Relaxed surfaces of Fe2TiIn (Fm-3m)

Miller indices refer to the conventional cell with roughly a = 6.0 Å. A slab's termination, or an adsorbate's site, needn't be the most stable one. Unless it was free, the lattice is the bulk crystal's, which may come from another functional.

A (311) slab (24 Fe, 12 In and 12 Ti atoms, net moment 45.5 μB), relaxed in r2SCAN:
48
Lattice="7.6437 0 0 2.5479 8.4504 0 0 0 25.9905" pbc="T T F"
In 2.686 3.78 7.706
Fe 3.654 8.169 7.834
In 6.349 1.388 8.038
Ti 3.495 0.993 8.367
Ti 5.026 5.612 8.37
Fe 7.259 3.95 8.589
Fe 1.148 1.922 8.843
Fe 2.584 6.205 8.821
In 7.642 6.907 9.169
Fe 4.86 3.214 9.518
Fe 5.03 7.693 9.701
Ti 1.413 4.27 10.311
Ti 2.565 8.301 10.297
Fe 5.123 0.945 10.59
Fe 6.408 4.844 10.579
Fe 7.214 2.417 10.816
In 2.509 1.637 11.083
In 3.887 5.629 11.109
Fe 8.917 6.473 11.628
Ti 6.397 7.323 12.061
Ti 5.038 3.078 12.207
Fe 3.867 7.957 12.51
Fe 2.567 3.885 12.662
In 6.433 0.505 12.97
In 7.581 4.488 13.02
Fe 3.802 1.108 13.328
Fe 5.051 5.487 13.481
Ti 1.332 1.915 13.784
Ti 2.521 6.121 13.93
Fe 7.644 6.971 14.362
In 3.86 3.356 14.908
In 5.03 7.815 14.882
Fe 6.799 2.576 15.175
Fe 7.606 0.15 15.411
Fe 1.247 4.048 15.401
Ti 4.957 0.723 15.68
Ti 6.352 5.143 15.694
Fe 3.888 5.751 16.289
Fe 1.51 1.78 16.472
In 8.92 6.537 16.822
Fe 5.221 3.071 17.147
Fe 6.334 7.238 17.169
Fe 6.754 1.044 17.402
Ti 2.875 4 17.624
Ti 3.891 7.832 17.62
In 7.664 3.605 17.952
Fe 5.264 5.275 18.156
In 3.684 1.213 18.284

A (311) slab (12 Fe, 6 In and 6 Ti atoms, net moment 24.8 μB), relaxed in r2SCAN with the first 10 atoms held:
24
Lattice="4.4131 0 0 -2.2065 7.3183 0 0 0 25.52" pbc="T T F"
Fe 2.207 3.326 10.643
Ti 2.207 0.665 11.113
Fe 0 5.322 11.584
In 0 2.661 12.054
Fe 0 0 12.525
Ti 2.207 4.657 12.995
Fe 2.207 1.996 13.466
In 0 6.653 13.936
Fe 0 3.992 14.407
Ti 0 1.331 14.877
Ti 0 0.094 7.58
Fe 2.207 4.898 7.813
In 2.207 2.094 8.199
Fe 0 6.602 8.651
Ti 0 4.034 9.275
Fe 0 1.358 9.669
In 2.207 6.026 10.226
Fe 2.207 5.971 15.364
In 2.207 3.266 15.765
Fe 2.207 0.672 16.367
Ti 0 5.316 16.662
Fe 0 2.735 17.354
In 2.207 7.285 17.789
Fe 2.207 4.588 17.992

A (110) slab (10 Fe, 5 In and 5 Ti atoms, net moment 17.6 μB), relaxed in r2SCAN:
20
Lattice="4.4131 0 0 0 6.241 0 0 0 23.5262" pbc="T T F"
In 4.095 3.107 7.013
Ti 4.218 6.228 7.389
Fe 1.878 1.683 7.616
Fe 1.878 4.532 7.616
Fe 0.171 1.585 9.393
Fe 0.171 4.63 9.393
In 2.365 6.228 9.645
Ti 2.416 3.107 9.666
Fe 2.406 1.56 11.771
In 0.204 3.107 11.771
Fe 2.406 4.655 11.771
Ti 0.187 6.228 11.771
Ti 2.416 3.107 13.876
In 2.365 6.228 13.897
Fe 0.171 1.585 14.149
Fe 0.171 4.63 14.149
Fe 1.878 1.683 15.925
Fe 1.878 4.532 15.925
Ti 4.218 6.228 16.152
In 4.095 3.107 16.529

A (211) slab (36 Fe, 18 In and 18 Ti atoms, net moment 68.4 μB), relaxed in r2SCAN:
72
Lattice="8.8262 0 0 0 10.8098 0 0 0 24.8916" pbc="T T F"
Fe 6.711 8.821 6.689
In 4.075 7.933 6.881
In 8.799 5.482 7.371
Ti 4.767 10.696 7.524
Ti 0 10.783 7.512
Fe 0.035 8.212 7.554
Fe 4.228 5.247 7.753
Fe 0.251 2.864 7.937
In 2.591 1.701 8.167
Fe 2.206 9.788 8.415
In 6.689 1.867 8.599
Ti 6.582 7.14 8.639
Fe 6.563 4.548 8.672
Fe 6.715 9.914 8.738
Fe 2.089 4.353 8.778
Ti 2.094 7.085 8.8
Fe 0.32 1.147 9.77
In 4.371 8.874 9.788
Fe 4.536 0.76 9.858
Ti 4.474 3.521 9.864
Fe 4.322 6.149 9.857
Fe 8.711 6.468 9.965
Ti 8.656 3.816 10.103
In 0.121 9.189 10.057
Fe 2.171 2.68 10.805
Fe 6.637 8.205 11.021
Ti 2.312 0.002 11.145
Ti 6.739 0.115 11.213
Fe 6.571 2.744 11.237
Fe 2.251 8.074 11.186
In 2.068 5.401 11.256
In 6.55 5.495 11.264
Fe 4.558 9.896 12.24
Fe 4.313 4.452 12.301
In 4.325 1.787 12.433
Ti 4.415 7.198 12.415
In 0.095 1.901 12.453
Ti 0.005 7.3 12.471
Fe 8.688 4.602 12.646
Fe 0.107 10.046 12.585
Fe 6.675 0.944 13.649
In 6.696 9.002 13.622
In 2.352 9.097 13.63
Ti 6.507 3.573 13.673
Ti 2.107 3.686 13.741
Fe 2.169 6.424 13.7
Fe 6.609 6.292 13.865
Fe 2.249 1.008 14.081
In 4.299 5.309 14.829
Ti 4.59 10.682 14.783
Fe 4.535 8.029 14.921
Ti 8.772 0.167 15.022
Fe 8.71 2.928 15.028
Fe 0.098 8.349 15.029
Fe 4.1 2.541 15.116
In 0.049 5.624 15.099
Fe 6.531 4.584 16.148
Ti 2.325 7.413 16.086
Fe 2.331 10.145 16.108
Ti 6.664 7.358 16.247
Fe 6.683 9.95 16.214
In 6.557 1.821 16.287
Fe 2.214 4.71 16.471
In 1.828 1.987 16.719
Fe 4.169 0.824 16.949
Fe 0.192 9.251 17.133
Fe 4.384 6.286 17.332
Ti 4.42 3.715 17.374
Ti 8.479 3.802 17.362
In 4.447 9.015 17.515
In 0.345 6.565 18.005
Fe 6.535 5.677 18.197

A (331) slab (32 Fe, 16 In and 16 Ti atoms, net moment 60.1 μB), relaxed in r2SCAN with the first 22 atoms held:
64
Lattice="8.8262 0 0 2.2065 9.6181 0 0 0 26.1544" pbc="T T F"
Fe 2.207 5.568 11.287
Fe 6.62 5.568 11.287
In 4.413 4.05 11.645
In 8.826 4.05 11.645
Fe 2.207 2.531 12.003
Fe 6.62 2.531 12.003
Ti 4.413 1.012 12.361
Ti 8.826 1.012 12.361
Fe 4.413 9.112 12.719
Fe 8.826 9.112 12.719
In 2.207 7.593 13.077
In 6.62 7.593 13.077
Fe 4.413 6.075 13.435
Fe 8.826 6.075 13.435
Ti 2.207 4.556 13.793
Ti 6.62 4.556 13.793
Fe 4.413 3.037 14.151
Fe 8.826 3.037 14.151
In 2.207 1.519 14.509
In 6.62 1.519 14.509
Fe 0 0 14.867
Fe 4.413 0 14.867
In 4.515 3.121 7.413
Fe 8.582 3.004 7.768
Fe 6.636 1.509 7.869
Ti 8.764 0.012 8.233
Ti 4.466 0.018 8.251
Fe 8.787 8.152 8.479
In 2.089 6.492 8.566
In 6.642 6.488 8.579
Fe 4.371 7.897 8.837
Fe 8.779 5.01 9.17
Fe 4.353 5.174 9.168
Ti 2.181 3.566 9.562
Ti 6.592 3.556 9.571
Fe 8.771 2.04 9.83
Fe 4.442 2.016 9.863
In 2.198 0.593 10.15
In 6.614 0.472 10.322
Fe 2.258 8.554 10.466
Fe 6.554 8.552 10.472
Ti 8.815 7.069 10.926
Ti 4.411 7.03 11.076
Ti 4.415 8.157 15.079
Ti 8.838 8.117 15.229
Fe 2.272 6.634 15.682
Fe 6.568 6.633 15.689
In 8.832 5.096 15.833
In 4.421 4.976 16.004
Fe 6.675 3.529 16.324
Fe 2.177 3.552 16.292
Ti 4.439 2.002 16.592
Ti 8.853 2.013 16.584
Fe 2.267 0.395 16.987
Fe 6.666 0.558 16.984
Fe 4.455 7.29 17.317
In 2.184 8.699 17.575
In 6.737 8.694 17.588
Fe 8.866 7.034 17.675
Ti 2.154 5.551 17.904
Ti 6.682 5.556 17.921
Fe 8.81 4.06 18.286
Fe 6.864 2.564 18.387
In 2.105 2.447 18.741

A (210) slab (16 Fe, 8 In and 8 Ti atoms, net moment 29.9 μB), relaxed in r2SCAN:
32
Lattice="6.241 0 0 -3.1205 6.9777 0 0 0 25.8643" pbc="T T F"
Fe -0.004 1.366 7.476
In 3.119 4.246 8.094
Ti -0.001 3.836 8.253
In 0.002 6.743 8.652
Fe 1.786 2.057 8.957
Fe 4.453 2.059 8.961
Ti 3.121 6.923 9.448
Fe -1.419 4.9 10.201
Fe 1.419 4.902 10.203
In 0.001 2.65 10.919
Ti 3.119 3 10.991
Fe 1.902 0.609 11.127
Fe 4.343 0.608 11.128
Ti 0.001 5.519 12.285
In 3.121 5.717 12.279
Fe -1.561 3.489 12.932
Fe 1.561 3.488 12.933
In 3.12 1.261 13.586
Ti -0.001 1.459 13.58
Fe -1.902 6.369 14.738
Fe 1.898 6.37 14.736
Ti 3.122 3.978 14.873
In -0.001 4.328 14.945
Fe 1.419 2.078 15.663
Fe 4.822 2.076 15.661
Ti 3.12 0.055 16.416
Fe -1.786 4.921 16.907
Fe 1.788 4.919 16.903
In -0.002 0.235 17.213
Ti 0.001 3.142 17.611
In 3.122 2.732 17.77
Fe 0.004 5.611 18.388

A (100) slab (32 Fe, 16 In and 16 Ti atoms, net moment 61.7 μB), relaxed in r2SCAN with the first 24 atoms held:
64
Lattice="4.4131 0 0 0 17.6523 0 0 0 27.1821" pbc="T T F"
In 0 0 12.031
Ti 2.207 2.207 12.031
In 0 4.413 12.031
Ti 2.207 6.62 12.031
In 0 8.826 12.031
Ti 2.207 11.033 12.031
In 0 13.239 12.031
Ti 2.207 15.446 12.031
Fe 2.207 0 13.591
Fe 0 2.207 13.591
Fe 2.207 4.413 13.591
Fe 0 6.62 13.591
Fe 2.207 8.826 13.591
Fe 0 11.033 13.591
Fe 2.207 13.239 13.591
Fe 0 15.446 13.591
Ti 0 0 15.151
In 2.207 2.207 15.151
Ti 0 4.413 15.151
In 2.207 6.62 15.151
Ti 0 8.826 15.151
In 2.207 11.033 15.151
Ti 0 13.239 15.151
In 2.207 15.446 15.151
Fe 0 9.29 6.187
Fe 2.207 10.843 6.17
In 2.207 13.51 7.058
Fe 2.207 8.896 7.404
Fe 0 11.232 7.391
Fe 0 15.276 7.755
In 2.207 6.579 8.797
In 2.207 2.148 8.864
Ti 0 8.809 8.942
In 2.207 11.113 8.996
Ti 0 17.608 8.989
Ti 0 4.371 9.064
Ti 0 13.26 9.114
Fe 2.207 15.422 9.065
Fe 0 15.489 10.336
Fe 0 2.245 10.427
Fe 2.207 4.399 10.397
Fe 0 6.586 10.44
Fe 2.207 8.788 10.416
Fe 2.207 17.517 10.363
Fe 0 10.996 10.466
Fe 2.207 13.39 10.458
Fe 2.207 0.037 16.736
Fe 0 2.244 16.74
Fe 0 6.616 16.732
Fe 2.207 8.672 16.661
Fe 0 15.564 16.705
Fe 2.207 4.404 16.77
Fe 2.207 13.198 16.9
Fe 0 11.382 17.022
Ti 2.207 2.221 18.12
Ti 2.207 6.621 18.108
Ti 2.207 15.649 18.135
Ti 2.207 10.591 18.225
In 0 4.43 18.343
In 0 8.74 18.325
In 0 0.089 18.36
In 0 13.812 18.628
Fe 2.207 12.63 19.265
Fe 0 11.281 19.464
